Relaxed structures from a DFT study of interstitial H near the interface of h-BN on monolayer MoS2

They can include metastable forms and reference structures, such as a clean host or a free molecule. Learned potentials proposed many of the starting structures, and made any amorphous part.

A periodic cell (B126HMo26N126S52, charge -1), relaxed in r2SCAN+rVV10:
331
Lattice="11.4384 0 0 0 19.8119 0 0 0 16.3476" pbc="T T T"
S 8.004 0.09 1.516
S 4.933 0.852 1.518
S 1.859 1.619 1.516
S 10.209 2.383 1.517
S 7.13 3.139 1.519
S 4.053 3.901 1.521
S 0.973 4.665 1.522
S 9.331 5.425 1.522
S 6.251 6.183 1.522
S 3.169 6.947 1.523
S 0.091 7.708 1.524
S 8.452 8.468 1.524
S 5.371 9.23 1.524
S 2.289 9.992 1.524
S 10.651 10.752 1.523
S 7.573 11.514 1.524
S 4.492 12.276 1.524
S 1.412 13.034 1.523
S 9.771 13.796 1.522
S 6.691 14.559 1.523
S 3.614 15.319 1.522
S 0.534 16.076 1.517
S 8.886 16.843 1.517
S 5.811 17.609 1.52
S 2.739 18.37 1.517
S 11.091 19.136 1.525
Mo 3.175 0.342 3.066
Mo 0.098 1.122 3.064
Mo 8.45 1.869 3.067
Mo 5.373 2.63 3.069
Mo 2.295 3.395 3.07
Mo 10.652 4.157 3.071
Mo 7.571 4.915 3.072
Mo 4.492 5.678 3.073
Mo 1.412 6.44 3.074
Mo 9.772 7.201 3.074
Mo 6.692 7.96 3.075
Mo 3.611 8.723 3.075
Mo 0.531 9.485 3.075
Mo 8.894 10.246 3.075
Mo 5.813 11.007 3.075
Mo 2.733 11.769 3.075
Mo 11.091 12.529 3.074
Mo 8.014 13.291 3.073
Mo 4.932 14.052 3.073
Mo 1.854 14.812 3.072
Mo 10.211 15.575 3.069
Mo 7.13 16.339 3.071
Mo 4.054 17.099 3.07
Mo 0.985 17.852 3.064
Mo 9.315 18.624 3.064
Mo 6.249 19.392 3.068
S 8.004 0.09 4.615
S 4.931 0.851 4.617
S 1.858 1.616 4.616
S 10.209 2.38 4.616
S 7.13 3.136 4.619
S 4.053 3.899 4.621
S 0.973 4.663 4.621
S 9.331 5.422 4.622
S 6.251 6.181 4.624
S 3.17 6.945 4.625
S 0.091 7.707 4.625
S 8.452 8.467 4.625
S 5.371 9.229 4.626
S 2.289 9.992 4.626
S 10.651 10.754 4.626
S 7.574 11.516 4.625
S 4.492 12.277 4.625
S 1.411 13.037 4.624
S 9.772 13.8 4.622
S 6.692 14.562 4.622
S 3.613 15.321 4.621
S 0.533 16.079 4.618
S 8.887 16.845 4.617
S 5.811 17.611 4.618
S 2.738 18.372 4.616
S 11.091 19.137 4.587
H 11.13 19.141 6.644
N 11.134 19.141 7.724
B 6.501 1.688 7.942
B 4.053 2.163 7.947
N 5.415 2.631 7.931
B 5.689 4.05 7.942
N 11.136 5.937 7.946
B 11.409 7.354 7.947
B 0.788 11.592 7.943
B 9.774 12.065 7.946
N 11.136 12.539 7.931
B 11.41 13.948 7.943
B 2.424 0.276 7.991
N 6.228 0.271 7.961
N 3.776 0.744 7.967
B 11.416 0.803 7.969
N 1.329 1.22 8.012
B 8.949 1.222 7.983
N 10.317 1.691 8.008
N 7.868 2.157 7.957
B 1.607 2.648 7.987
N 2.965 3.106 7.964
B 10.59 3.12 7.985
N 0.513 3.578 7.981
B 8.139 3.58 7.951
N 9.501 4.05 7.966
B 3.24 4.526 7.956
N 7.051 4.519 7.953
B 0.788 4.999 7.952
N 4.601 4.992 7.965
N 2.15 5.465 7.961
B 9.774 5.47 7.952
B 7.323 5.938 7.98
B 4.874 6.409 8.002
N 8.684 6.409 7.976
B 2.424 6.882 7.977
N 6.235 6.879 8.026
N 3.785 7.35 8.024
N 1.333 7.822 7.969
B 8.957 7.825 7.984
B 6.507 8.294 8.045
N 10.319 8.295 7.962
B 4.057 8.765 8.041
N 7.868 8.766 8.032
B 1.606 9.237 7.976
N 2.967 9.706 8.023
B 10.591 9.709 7.954
N 0.516 10.18 7.953
B 8.14 10.18 8.01
B 5.69 10.649 8.046
N 9.501 10.652 7.97
B 3.24 11.119 8.004
N 7.051 11.122 8.032
N 4.6 11.592 8.03
N 2.15 12.063 7.966
B 7.322 12.534 7.985
B 4.872 13.003 7.985
N 8.684 13.01 7.959
B 2.424 13.474 7.957
N 6.232 13.478 7.979
N 3.783 13.949 7.966
N 1.333 14.422 7.961
B 8.954 14.42 7.954
B 6.503 14.889 7.955
N 10.319 14.899 7.96
B 4.056 15.36 7.956
N 7.865 15.365 7.967
B 1.612 15.826 7.986
N 5.415 15.837 7.953
N 2.966 16.309 7.984
B 10.589 16.302 7.984
N 0.516 16.781 8.008
B 8.126 16.773 7.984
B 5.685 17.248 7.958
N 9.498 17.253 8.007
B 3.246 17.716 7.991
N 7.047 17.724 7.98
B 0.828 18.159 7.969
N 4.597 18.196 7.974
B 9.716 18.649 7.967
N 2.148 18.667 8.014
B 7.306 19.137 7.983
B 4.867 19.611 7.96
N 8.679 19.611 8.005
N 5.418 9.236 8.073
N 2.421 0.275 11.227
B 6.233 0.276 11.245
B 3.784 0.748 11.243
N 11.408 0.746 11.207
B 1.333 1.22 11.229
N 8.957 1.218 11.226
N 6.506 1.69 11.243
B 10.318 1.692 11.229
N 4.055 2.162 11.244
B 7.867 2.163 11.243
N 1.604 2.633 11.235
B 5.417 2.635 11.249
B 2.966 3.107 11.246
N 10.591 3.105 11.235
B 0.514 3.578 11.242
N 8.14 3.577 11.244
N 5.689 4.048 11.25
B 9.501 4.05 11.246
N 3.237 4.52 11.249
N 0.786 4.991 11.247
N 9.774 5.463 11.249
N 11.408 13.954 11.246
B 1.331 14.424 11.248
N 8.957 14.426 11.247
B 10.318 14.895 11.245
N 4.055 15.37 11.249
B 7.867 15.368 11.249
N 1.604 15.841 11.237
B 2.966 16.312 11.245
N 10.591 16.313 11.228
B 0.514 16.782 11.23
N 8.14 16.785 11.237
N 5.689 17.257 11.247
B 9.501 17.254 11.23
N 3.238 17.728 11.236
B 7.05 17.728 11.244
N 0.787 18.2 11.208
B 4.6 18.2 11.246
B 2.151 18.672 11.23
N 9.774 18.672 11.208
N 7.323 19.143 11.235
B 11.136 19.143 11.223
N 4.872 19.615 11.243
B 8.683 19.616 11.23
B 7.05 4.522 11.251
B 4.599 4.993 11.252
B 2.148 5.465 11.251
N 7.322 5.935 11.251
B 11.135 5.936 11.251
N 4.871 6.407 11.252
B 8.684 6.407 11.252
N 2.42 6.878 11.251
B 6.233 6.879 11.253
N 11.407 7.35 11.251
B 3.782 7.351 11.253
B 1.33 7.822 11.253
N 8.956 7.822 11.252
N 6.505 8.293 11.252
B 10.318 8.293 11.253
N 4.054 8.765 11.252
B 7.867 8.765 11.254
N 1.603 9.237 11.252
B 5.416 9.237 11.254
B 2.965 9.708 11.254
N 10.59 9.708 11.252
B 0.513 10.18 11.254
N 8.139 10.18 11.252
N 5.688 10.652 11.253
B 9.501 10.651 11.254
N 3.237 11.124 11.253
B 7.05 11.123 11.255
N 0.786 11.595 11.252
B 4.599 11.595 11.255
B 2.148 12.066 11.254
N 9.773 12.067 11.252
N 7.322 12.539 11.253
B 11.135 12.537 11.253
N 4.871 13.011 11.254
B 8.684 13.009 11.253
N 2.42 13.482 11.251
B 6.233 13.481 11.255
B 3.782 13.953 11.254
N 6.506 14.898 11.251
B 5.417 15.84 11.252
B 11.407 0.746 14.44
N 5.417 9.237 14.429
B 0.786 18.2 14.441
B 9.774 18.671 14.445
N 11.136 19.143 14.407
B 2.419 0.275 14.479
N 6.234 0.274 14.537
N 3.781 0.746 14.519
N 1.33 1.218 14.454
B 8.957 1.217 14.486
N 10.318 1.688 14.457
B 4.054 2.161 14.547
N 7.868 2.16 14.527
B 1.603 2.632 14.508
N 2.964 3.104 14.535
B 10.591 3.104 14.509
N 0.514 3.575 14.515
B 8.14 3.576 14.542
N 9.502 4.047 14.532
B 3.238 4.521 14.544
N 7.051 4.521 14.542
B 0.787 4.992 14.547
N 4.6 4.993 14.533
N 2.149 5.463 14.537
B 9.774 5.464 14.547
B 7.323 5.937 14.519
B 4.873 6.408 14.497
N 8.684 6.408 14.523
B 2.422 6.879 14.522
N 6.234 6.88 14.474
N 3.784 7.351 14.476
N 1.333 7.822 14.53
B 8.956 7.823 14.516
B 6.506 8.294 14.456
N 10.318 8.294 14.537
B 4.056 8.765 14.461
N 7.867 8.766 14.469
B 1.605 9.237 14.526
N 2.966 9.708 14.479
B 10.591 9.709 14.547
N 0.515 10.18 14.548
B 8.139 10.181 14.492
B 5.689 10.651 14.457
N 9.5 10.652 14.531
B 3.238 11.123 14.5
N 7.05 11.124 14.47
N 4.599 11.595 14.473
N 2.149 12.066 14.537
B 7.322 12.538 14.518
B 4.871 13.009 14.519
N 8.684 13.011 14.542
B 2.421 13.482 14.548
N 6.233 13.482 14.524
N 3.782 13.954 14.537
N 1.332 14.427 14.543
B 8.957 14.426 14.544
B 6.506 14.897 14.549
N 10.319 14.899 14.53
B 4.054 15.369 14.547
N 7.868 15.37 14.535
B 1.603 15.842 14.514
N 2.965 16.314 14.517
B 10.591 16.313 14.489
N 0.514 16.785 14.461
B 8.141 16.784 14.514
B 5.689 17.256 14.546
N 9.502 17.256 14.463
B 3.237 17.729 14.507
N 7.051 17.728 14.52
N 4.599 18.2 14.528
N 2.147 18.672 14.454
B 7.324 19.142 14.514
B 4.871 19.615 14.537
N 8.685 19.614 14.463
B 6.506 1.689 14.551
N 5.416 2.633 14.563
B 5.689 4.049 14.554
N 11.136 5.935 14.552
B 11.408 7.351 14.552
B 0.787 11.595 14.56
B 9.773 12.067 14.555
N 11.136 12.539 14.57
B 11.408 13.954 14.556
N 5.416 15.841 14.551

A periodic cell (B126HMo26N126S52, charge +1), relaxed in r2SCAN+rVV10:
331
Lattice="11.4384 0 0 0 19.8119 0 0 0 16.3476" pbc="T T T"
S 10.845 0.753 1.512
S 7.765 1.509 1.516
S 4.688 2.272 1.518
S 1.609 3.036 1.519
S 9.968 3.795 1.52
S 6.888 4.555 1.521
S 3.807 5.319 1.522
S 0.729 6.081 1.522
S 9.091 6.842 1.522
S 6.009 7.604 1.522
S 2.928 8.365 1.521
S 11.289 9.126 1.52
S 8.211 9.888 1.52
S 5.129 10.649 1.52
S 2.05 11.406 1.517
S 10.407 12.169 1.515
S 7.326 12.932 1.516
S 4.25 13.692 1.515
S 1.169 14.45 1.508
S 9.52 15.217 1.508
S 6.445 15.982 1.513
S 3.374 16.744 1.508
S 0.287 17.511 1.511
S 8.638 18.274 1.509
S 5.567 19.035 1.513
S 2.492 19.802 1.511
Mo 9.085 0.237 3.068
Mo 6.006 0.998 3.072
Mo 2.929 1.763 3.073
Mo 11.287 2.526 3.074
Mo 8.208 3.284 3.075
Mo 5.128 4.047 3.077
Mo 2.048 4.811 3.077
Mo 10.409 5.572 3.078
Mo 7.33 6.333 3.078
Mo 4.248 7.096 3.078
Mo 1.169 7.858 3.078
Mo 9.531 8.62 3.077
Mo 6.45 9.382 3.077
Mo 3.369 10.142 3.076
Mo 0.29 10.903 3.074
Mo 8.648 11.666 3.074
Mo 5.568 12.426 3.074
Mo 2.489 13.185 3.071
Mo 10.846 13.95 3.066
Mo 7.764 14.712 3.069
Mo 4.688 15.473 3.069
Mo 1.614 16.229 3.059
Mo 9.954 16.997 3.06
Mo 6.883 17.762 3.068
Mo 3.807 18.525 3.067
Mo 0.73 19.298 3.064
S 10.846 0.748 4.624
S 7.767 1.504 4.628
S 4.688 2.268 4.63
S 1.608 3.032 4.63
S 9.968 3.792 4.631
S 6.889 4.553 4.633
S 3.807 5.317 4.633
S 0.729 6.081 4.634
S 9.091 6.842 4.634
S 6.01 7.605 4.634
S 2.928 8.367 4.634
S 11.29 9.129 4.633
S 8.211 9.892 4.632
S 5.129 10.652 4.632
S 2.049 11.411 4.63
S 10.408 12.175 4.627
S 7.327 12.936 4.628
S 4.248 13.696 4.627
S 1.168 14.456 4.621
S 9.522 15.22 4.621
S 6.445 15.983 4.625
S 3.369 16.744 4.62
S 0.287 17.506 4.592
S 8.641 18.27 4.621
S 5.565 19.032 4.625
S 2.49 19.797 4.623
H 0.315 17.305 6.704
N 0.313 17.293 7.767
N 6.033 0.785 7.944
N 1.133 8.333 7.941
B 1.406 9.746 7.94
B 10.392 10.218 7.947
N 0.316 10.693 7.934
B 4.671 0.318 7.962
N 8.485 0.311 7.962
B 2.225 0.803 7.999
N 3.583 1.26 7.974
B 11.208 1.276 7.996
N 1.132 1.733 7.985
B 8.756 1.734 7.969
B 6.307 2.204 7.97
N 10.118 2.204 7.975
B 3.858 2.68 7.979
N 7.669 2.673 7.978
N 5.219 3.146 7.992
B 1.406 3.154 7.969
N 2.768 3.619 7.977
B 10.391 3.625 7.973
N 0.315 4.091 7.96
B 7.941 4.092 8.01
B 5.492 4.563 8.03
N 9.302 4.562 7.997
B 3.042 5.036 7.995
N 6.853 5.032 8.048
B 0.589 5.508 7.963
N 4.403 5.504 8.036
N 1.951 5.976 7.974
B 9.575 5.979 8
N 10.936 6.448 7.967
B 4.675 6.918 8.041
N 8.486 6.92 8.034
B 2.224 7.39 7.973
N 3.585 7.86 8.007
B 11.209 7.863 7.954
B 8.758 8.333 8.004
B 6.308 8.802 8.031
N 10.119 8.806 7.96
B 3.858 9.273 7.988
N 7.669 9.276 8.011
N 5.218 9.745 8.003
N 2.768 10.217 7.953
B 7.94 10.688 7.976
B 5.49 11.157 7.975
N 9.303 11.164 7.957
B 3.041 11.628 7.964
N 6.851 11.632 7.966
B 0.589 12.102 7.968
N 4.401 12.103 7.964
N 1.951 12.576 7.984
B 9.573 12.574 7.975
B 7.12 13.043 7.966
N 10.937 13.053 7.99
B 4.674 13.513 7.976
N 8.483 13.519 7.984
B 2.231 13.979 8.024
N 6.033 13.99 7.965
N 3.583 14.462 8.012
B 11.207 14.455 8.029
B 8.743 14.926 8.014
B 6.302 15.401 7.98
N 10.114 15.406 8.042
B 3.865 15.869 8.021
N 7.665 15.877 7.996
B 1.448 16.31 8.014
N 5.215 16.349 7.99
N 2.767 16.82 8.04
B 10.331 16.801 8.003
B 7.923 17.29 7.999
B 5.484 17.764 7.974
N 9.295 17.764 8.017
B 3.042 18.241 8.012
N 6.845 18.237 7.965
N 4.393 18.709 7.974
B 0.597 18.772 7.999
N 1.947 19.187 8.024
B 9.566 19.188 7.996
B 7.119 19.654 7.954
N 10.935 19.658 8.016
B 7.125 6.448 8.056
N 6.036 7.389 8.065
N 1.134 14.933 8.051
N 2.221 0.784 11.248
N 11.209 1.255 11.248
N 2.221 13.991 11.246
N 11.209 14.463 11.238
B 1.132 14.932 11.241
N 8.758 14.935 11.247
B 10.119 15.404 11.241
N 3.856 15.879 11.248
N 1.404 16.35 11.219
B 2.768 16.822 11.243
N 10.392 16.822 11.218
B 0.315 17.294 11.234
N 7.941 17.294 11.248
B 9.301 17.767 11.242
N 3.039 18.237 11.24
N 0.588 18.709 11.219
B 1.951 19.183 11.242
N 9.575 19.181 11.24
B 10.935 19.655 11.242
N 4.673 0.312 11.257
B 8.484 0.314 11.256
B 6.034 0.785 11.261
B 3.584 1.257 11.258
B 1.132 1.729 11.255
N 8.757 1.727 11.256
N 6.306 2.199 11.26
B 10.118 2.201 11.258
N 3.855 2.67 11.259
B 7.668 2.672 11.261
N 1.404 3.142 11.257
B 5.217 3.143 11.261
B 2.766 3.615 11.26
N 10.391 3.614 11.258
B 0.314 4.086 11.26
N 7.94 4.085 11.259
N 5.489 4.557 11.259
B 9.302 4.558 11.26
N 3.038 5.029 11.258
B 6.851 5.03 11.26
N 0.587 5.5 11.258
B 4.399 5.501 11.259
B 1.948 5.972 11.259
N 9.574 5.972 11.258
N 7.123 6.444 11.257
B 10.935 6.444 11.259
N 4.671 6.916 11.257
B 8.484 6.916 11.259
N 2.22 7.387 11.257
B 6.033 7.387 11.258
B 3.582 7.859 11.259
N 11.208 7.859 11.257
B 1.131 8.33 11.259
N 8.757 8.331 11.257
N 6.306 8.803 11.257
B 10.118 8.802 11.258
N 3.855 9.274 11.258
B 7.667 9.273 11.259
N 1.404 9.746 11.257
B 5.217 9.745 11.259
B 2.766 10.216 11.259
N 10.391 10.218 11.257
B 0.314 10.688 11.258
N 7.94 10.69 11.258
N 5.489 11.161 11.259
B 9.302 11.159 11.258
N 3.038 11.633 11.257
B 6.851 11.632 11.26
N 0.587 12.104 11.253
B 4.4 12.103 11.26
B 1.949 12.574 11.256
N 9.574 12.576 11.254
N 7.123 13.048 11.258
B 10.936 13.045 11.253
N 4.672 13.52 11.257
B 8.485 13.518 11.257
B 6.034 13.991 11.261
B 3.584 14.462 11.255
N 6.307 15.407 11.257
B 7.668 15.878 11.255
B 5.218 16.35 11.258
N 5.49 17.766 11.256
B 6.851 18.238 11.259
B 4.402 18.71 11.256
N 7.124 19.652 11.256
N 6.033 7.387 14.446
N 1.131 14.935 14.449
B 1.403 16.349 14.44
N 0.314 17.293 14.425
B 2.22 0.783 14.528
B 11.207 1.254 14.531
N 1.131 1.726 14.541
B 8.757 1.727 14.549
B 6.306 2.2 14.547
N 10.118 2.198 14.548
B 3.855 2.671 14.541
N 7.668 2.671 14.538
N 5.217 3.143 14.523
N 2.766 3.614 14.54
B 10.39 3.615 14.545
B 7.939 4.087 14.504
B 5.489 4.558 14.484
N 9.301 4.558 14.517
B 3.039 5.029 14.519
N 6.851 5.029 14.463
N 4.4 5.5 14.476
N 1.949 5.972 14.539
B 9.573 5.973 14.512
B 7.122 6.444 14.456
N 10.935 6.444 14.545
B 4.672 6.915 14.47
N 8.484 6.916 14.477
B 2.222 7.387 14.539
N 3.583 7.858 14.504
B 8.756 8.33 14.507
B 6.305 8.801 14.48
B 3.855 9.273 14.524
N 7.666 9.273 14.499
N 5.216 9.745 14.507
B 7.939 10.688 14.535
B 5.488 11.159 14.538
N 6.85 11.632 14.546
B 0.587 12.105 14.545
N 1.948 12.577 14.535
B 9.574 12.576 14.538
N 10.936 13.049 14.517
B 4.671 13.519 14.542
N 8.485 13.52 14.535
B 2.22 13.992 14.497
N 3.581 14.464 14.509
B 11.208 14.463 14.473
B 8.758 14.934 14.509
B 6.305 15.406 14.544
N 10.119 15.406 14.461
B 3.853 15.878 14.502
N 7.668 15.878 14.528
N 5.215 16.35 14.535
N 2.764 16.822 14.462
B 10.391 16.821 14.454
B 7.94 17.292 14.528
B 5.488 17.765 14.549
N 9.302 17.764 14.489
B 3.036 18.236 14.495
B 0.586 18.707 14.466
N 4.398 18.708 14.541
N 1.947 19.179 14.485
B 9.574 19.179 14.512
N 10.935 19.651 14.494
B 4.671 0.312 14.559
N 8.485 0.311 14.553
N 6.033 0.783 14.575
N 3.582 1.255 14.551
B 1.404 3.142 14.552
N 0.314 4.085 14.557
B 0.587 5.501 14.551
B 11.207 7.859 14.558
N 1.131 8.33 14.57
N 10.117 8.802 14.551
B 1.404 9.745 14.573
N 2.766 10.217 14.56
B 10.39 10.217 14.564
N 0.314 10.69 14.578
N 9.301 11.161 14.554
B 3.038 11.632 14.552
N 4.399 12.104 14.55
B 7.123 13.047 14.551
N 6.033 13.991 14.553
N 6.85 18.236 14.561
B 7.123 19.652 14.567

A periodic cell (B126HMo26N126S52, charge -1), relaxed in r2SCAN+rVV10:
331
Lattice="11.4384 0 0 0 19.8119 0 0 0 16.3476" pbc="T T T"
S 4.432 0.238 1.523
S 1.343 1.001 1.524
S 9.702 1.764 1.533
S 6.628 2.525 1.533
S 3.548 3.287 1.532
S 0.463 4.051 1.534
S 8.822 4.811 1.536
S 5.747 5.573 1.535
S 2.666 6.336 1.536
S 11.023 7.096 1.536
S 7.944 7.855 1.535
S 4.864 8.618 1.533
S 1.785 9.382 1.534
S 10.147 10.14 1.532
S 7.066 10.902 1.527
S 3.982 11.665 1.523
S 0.908 12.43 1.528
S 9.27 13.189 1.519
S 6.188 13.958 1.518
S 3.102 14.723 1.52
S 0.036 15.482 1.519
S 8.388 16.248 1.519
S 5.307 17.006 1.524
S 2.227 17.759 1.52
S 10.587 18.528 1.527
S 7.508 19.29 1.53
Mo 11.026 0.492 3.084
Mo 7.945 1.254 3.088
Mo 4.867 2.014 3.084
Mo 1.786 2.777 3.084
Mo 10.143 3.541 3.09
Mo 7.065 4.302 3.091
Mo 3.987 5.064 3.09
Mo 0.905 5.826 3.091
Mo 9.263 6.588 3.092
Mo 6.185 7.35 3.091
Mo 3.106 8.113 3.09
Mo 0.026 8.874 3.09
Mo 8.385 9.635 3.087
Mo 5.304 10.399 3.083
Mo 2.227 11.162 3.085
Mo 10.586 11.924 3.083
Mo 7.507 12.686 3.076
Mo 4.424 13.451 3.067
Mo 1.349 14.215 3.086
Mo 9.711 14.973 3.065
Mo 6.629 15.735 3.076
Mo 3.544 16.495 3.084
Mo 0.473 17.254 3.085
Mo 8.829 18.018 3.082
Mo 5.747 18.78 3.082
Mo 2.667 19.538 3.067
S 4.422 0.231 4.637
S 1.351 0.991 4.638
S 9.705 1.759 4.644
S 6.624 2.52 4.644
S 3.547 3.282 4.641
S 0.467 4.045 4.645
S 8.823 4.81 4.647
S 5.746 5.573 4.646
S 2.668 6.336 4.646
S 11.024 7.097 4.647
S 7.944 7.859 4.646
S 4.865 8.625 4.644
S 1.787 9.387 4.644
S 10.145 10.147 4.643
S 7.065 10.911 4.637
S 3.986 11.679 4.637
S 0.907 12.433 4.64
S 9.268 13.201 4.633
S 6.182 13.958 4.63
S 3.102 14.725 4.642
S 0.037 15.483 4.642
S 8.393 16.238 4.633
S 5.311 17.002 4.637
S 2.227 17.754 4.643
S 10.587 18.525 4.64
S 7.507 19.284 4.64
H 1.772 16.021 6.143
B 1.766 16.029 7.465
N 1.487 14.596 7.846
N 3.144 16.509 7.844
N 0.66 16.988 7.834
N 7.207 4.71 7.95
B 7.48 6.125 7.944
N 6.39 7.069 7.946
B 2.569 13.678 7.922
B 0.142 14.145 7.926
N 3.943 14.144 7.934
N 10.478 15.088 7.928
B 4.21 15.571 7.931
B 10.761 16.511 7.914
B 3.399 17.906 7.915
B 0.94 18.379 7.919
N 2.308 18.864 7.922
B 2.577 0.457 7.997
N 6.393 0.468 7.981
B 0.128 0.934 8.032
N 3.94 0.938 8.011
N 1.49 1.409 8.049
B 9.116 1.409 7.998
B 6.663 1.88 7.98
N 10.477 1.882 8.035
B 4.211 2.349 8.022
N 8.025 2.354 7.978
N 5.573 2.825 7.994
B 10.749 3.294 8.036
B 8.298 3.767 7.972
B 5.845 4.237 7.975
N 9.66 4.238 7.997
B 3.394 4.707 8.027
B 0.944 5.179 8.036
N 4.755 5.181 7.987
N 2.305 5.652 8.028
B 9.931 5.652 7.982
N 11.293 6.123 8.003
B 5.028 6.596 7.965
N 8.842 6.596 7.95
B 2.577 7.066 7.99
B 0.127 7.538 7.981
N 3.939 7.539 7.972
N 1.488 8.009 7.977
B 9.114 8.013 7.967
B 6.663 8.486 7.973
N 10.475 8.482 7.974
B 4.213 8.956 7.978
N 8.025 8.956 7.985
B 1.761 9.426 7.973
N 5.575 9.428 7.994
N 3.124 9.896 7.98
B 10.748 9.899 7.991
N 0.671 10.366 7.982
B 8.297 10.373 8.024
B 5.847 10.846 8.024
N 9.659 10.841 8.027
B 3.396 11.316 7.993
B 0.945 11.786 7.987
N 4.759 11.786 8.018
N 2.307 12.251 7.985
B 9.934 12.259 8.03
N 11.293 12.724 8.004
B 5.027 13.208 8.004
N 8.844 13.202 8.05
N 6.393 13.674 8.05
B 9.124 14.62 8.004
B 6.667 15.091 8.033
N 8.029 15.561 8.025
N 5.582 16.033 8.01
B 8.302 16.977 8
B 5.849 17.447 7.992
N 9.658 17.451 7.983
N 7.212 17.921 7.993
N 4.764 18.394 7.982
B 9.934 18.863 7.987
B 7.483 19.335 7.981
N 11.293 19.338 8
B 5.03 19.804 7.99
N 8.843 19.81 7.987
B 1.761 2.82 8.063
N 3.122 3.295 8.056
N 0.672 3.766 8.067
N 7.209 11.315 8.054
B 7.482 12.734 8.057
N 2.576 0.469 11.246
B 3.938 0.94 11.25
B 1.487 1.412 11.25
B 4.755 11.792 11.248
B 2.304 12.264 11.24
B 11.292 12.736 11.24
N 5.027 13.205 11.242
B 8.84 13.206 11.245
N 2.576 13.677 11.23
B 6.388 13.678 11.242
N 0.125 14.149 11.231
B 3.937 14.15 11.228
B 1.487 14.623 11.217
N 9.112 14.621 11.243
N 6.661 15.092 11.244
B 10.475 15.093 11.229
N 4.21 15.564 11.229
B 8.023 15.564 11.242
N 1.759 16.036 11.225
B 5.571 16.035 11.236
B 3.119 16.506 11.216
N 10.746 16.507 11.23
B 0.671 16.978 11.217
N 8.295 16.979 11.249
B 9.658 17.45 11.239
N 5.844 17.451 11.247
N 3.393 17.922 11.23
N 0.942 18.394 11.231
B 4.754 18.393 11.239
B 2.304 18.864 11.23
N 9.93 18.866 11.25
B 11.292 19.336 11.24
B 6.389 0.468 11.258
N 0.125 0.941 11.252
N 9.113 1.413 11.263
N 6.662 1.884 11.264
B 10.475 1.883 11.258
N 4.211 2.356 11.259
B 8.023 2.355 11.264
N 1.76 2.828 11.258
B 5.572 2.827 11.261
B 3.121 3.299 11.258
N 10.747 3.3 11.263
B 0.67 3.771 11.261
N 8.296 3.771 11.266
N 5.845 4.243 11.265
B 9.658 4.243 11.264
N 3.394 4.715 11.263
B 7.207 4.715 11.265
N 0.943 5.187 11.264
B 4.755 5.187 11.263
B 2.304 5.659 11.263
N 9.93 5.658 11.266
N 7.479 6.13 11.266
B 11.292 6.13 11.265
N 5.028 6.602 11.265
B 8.841 6.602 11.266
N 2.577 7.074 11.265
B 6.39 7.074 11.265
N 0.126 7.545 11.266
B 3.939 7.546 11.264
B 1.487 8.018 11.264
N 9.113 8.017 11.266
N 6.662 8.488 11.264
B 10.475 8.489 11.264
N 4.211 8.96 11.263
B 8.024 8.961 11.263
N 1.76 9.432 11.263
B 5.572 9.433 11.26
B 3.121 9.905 11.258
N 10.747 9.903 11.263
B 0.67 10.377 11.258
N 8.296 10.375 11.261
N 5.844 10.847 11.257
B 9.658 10.848 11.257
N 3.393 11.319 11.252
B 7.206 11.32 11.254
N 0.942 11.79 11.25
N 9.93 12.262 11.251
N 7.478 12.734 11.251
B 7.206 17.921 11.25
N 7.478 19.338 11.259
N 5.027 19.809 11.253
B 8.84 19.808 11.256
B 7.477 12.736 14.443
N 6.388 13.679 14.442
B 5.025 0 14.533
N 8.84 0 14.548
B 2.575 0.472 14.489
B 0.125 0.943 14.486
N 3.936 0.944 14.496
N 1.486 1.415 14.456
B 9.113 1.414 14.534
N 10.474 1.886 14.494
B 4.208 2.358 14.495
B 1.758 2.829 14.451
N 5.569 2.83 14.533
N 3.119 3.302 14.462
B 10.746 3.301 14.491
N 0.668 3.773 14.458
N 9.657 4.244 14.533
B 3.391 4.716 14.497
B 0.941 5.187 14.491
N 4.752 5.188 14.54
N 2.302 5.659 14.499
B 9.929 5.659 14.548
N 11.29 6.131 14.527
B 2.574 7.074 14.54
N 8.022 8.963 14.543
N 5.571 9.435 14.532
B 10.745 9.907 14.542
B 8.294 10.379 14.499
B 5.844 10.85 14.49
N 9.655 10.85 14.502
B 3.393 11.322 14.529
N 7.205 11.321 14.459
B 0.941 11.794 14.543
N 4.755 11.792 14.487
N 2.303 12.264 14.541
B 9.927 12.266 14.489
N 11.289 12.736 14.52
B 5.027 13.208 14.476
N 8.838 13.208 14.451
B 2.576 13.68 14.536
B 0.123 14.152 14.531
N 3.938 14.15 14.51
B 9.11 14.623 14.479
B 6.66 15.094 14.472
N 10.472 15.094 14.518
B 4.21 15.566 14.523
N 8.021 15.565 14.48
N 5.571 16.037 14.506
B 10.745 16.509 14.54
B 8.294 16.98 14.523
B 5.843 17.452 14.533
N 9.656 17.453 14.54
B 3.392 17.925 14.541
N 7.205 17.924 14.541
B 0.941 18.397 14.534
N 4.754 18.397 14.542
N 2.303 18.869 14.523
B 9.929 18.868 14.539
N 11.291 19.341 14.519
N 6.387 0.472 14.552
B 6.66 1.886 14.55
N 8.022 2.358 14.553
B 8.295 3.772 14.558
B 5.842 4.245 14.553
N 7.204 4.716 14.58
B 7.477 6.132 14.585
B 5.025 6.603 14.563
N 8.839 6.603 14.58
N 6.387 7.076 14.584
B 0.123 7.546 14.551
N 3.936 7.547 14.557
N 1.485 8.018 14.555
B 9.111 8.02 14.564
B 6.66 8.492 14.555
N 10.473 8.491 14.559
B 4.209 8.963 14.551
B 1.758 9.434 14.561
N 3.12 9.906 14.552
N 0.668 10.378 14.555
N 1.485 14.622 14.554
B 1.758 16.038 14.556
N 3.12 16.509 14.552
N 0.668 16.982 14.557
B 7.477 19.339 14.554
